Relaxed surfaces of AsLiCs2O3 (P21/m)

Miller indices refer to the conventional cell with roughly a = 6.9 Å, b = 6.0 Å, c = 8.3 Å, beta = 112.9°. A slab's termination, or an adsorbate's site, needn't be the most stable one. Unless it was free, the lattice is the bulk crystal's, which may come from another functional.

A (10-1) slab (4 As, 8 Cs, 4 Li and 12 O atoms), relaxed in r2SCAN:
28
Lattice="5.9628 0 0 0 8.4307 0 0 0 26.5855" pbc="T T F"
Cs 1.491 4.811 8.212
Cs 4.472 1.309 8.453
O 3.084 7.159 9
O 5.86 7.159 9
Li 1.491 8.165 9.026
O 1.491 1.66 9.073
As 4.472 6.31 9.661
As 1.491 2.161 10.759
Li 4.472 0.333 11.39
O 4.472 6.832 11.35
O 0.123 1.293 11.451
O 2.858 1.293 11.451
Cs 1.491 7.016 11.947
Cs 4.472 3.76 12.26
Cs 1.491 1.774 14.326
Cs 4.472 6.949 14.639
O 3.104 4.241 15.134
O 5.84 4.241 15.134
Li 1.491 5.201 15.196
O 1.491 7.133 15.235
As 4.472 3.373 15.826
As 1.491 7.655 16.924
O 4.472 3.874 17.512
Li 4.472 5.8 17.559
O 0.103 6.806 17.586
O 2.878 6.806 17.586
Cs 1.491 4.225 18.133
Cs 4.472 0.723 18.374

A (20-1) slab (8 As, 16 Cs, 8 Li and 24 O atoms), relaxed in r2SCAN:
56
Lattice="5.9628 0 0 0 15.2555 0 0 0 30.9203" pbc="T T F"
Cs 4.472 0.247 8.248
O 1.491 0.722 8.855
Li 1.491 14.21 9.405
O 3.089 13.316 9.784
O 5.856 13.316 9.784
Cs 1.491 10.892 9.927
As 1.491 2.013 10.016
Cs 4.472 4.075 10.665
As 4.472 12.871 10.763
O 0.113 1.623 11.073
O 2.868 1.623 11.073
Li 4.472 0.666 11.344
Cs 4.472 8.164 11.703
O 4.472 14.115 12.024
O 1.491 8.534 12.077
Cs 1.491 14.539 12.485
Li 1.491 6.705 12.694
O 3.11 5.805 13.021
O 5.834 5.805 13.021
Cs 1.491 3.215 13.416
As 1.491 9.699 13.393
As 4.472 5.332 14.032
Cs 4.472 11.797 14.152
O 0.122 9.201 14.384
O 2.86 9.201 14.384
Li 4.472 8.32 14.724
Cs 4.472 0.471 15.053
O 4.472 6.523 15.332
O 1.491 0.836 15.588
Cs 1.491 6.887 15.867
Li 1.491 14.295 16.196
O 3.103 13.413 16.536
O 5.841 13.413 16.536
Cs 1.491 10.818 16.768
As 1.491 2.026 16.889
Cs 4.472 4.144 17.504
As 4.472 12.915 17.527
O 0.129 1.554 17.9
O 2.853 1.554 17.9
Li 4.472 0.654 18.226
Cs 4.472 8.075 18.435
O 4.472 14.08 18.844
O 1.491 8.499 18.896
Cs 1.491 14.45 19.218
Li 1.491 6.693 19.577
O 3.095 5.735 19.848
O 5.85 5.735 19.848
As 1.491 9.743 20.157
Cs 1.491 3.284 20.255
As 4.472 5.346 20.904
Cs 4.472 11.722 20.993
O 0.107 9.298 21.136
O 2.874 9.298 21.136
Li 4.472 8.404 21.515
O 4.472 6.636 22.065
Cs 1.491 7.112 22.672
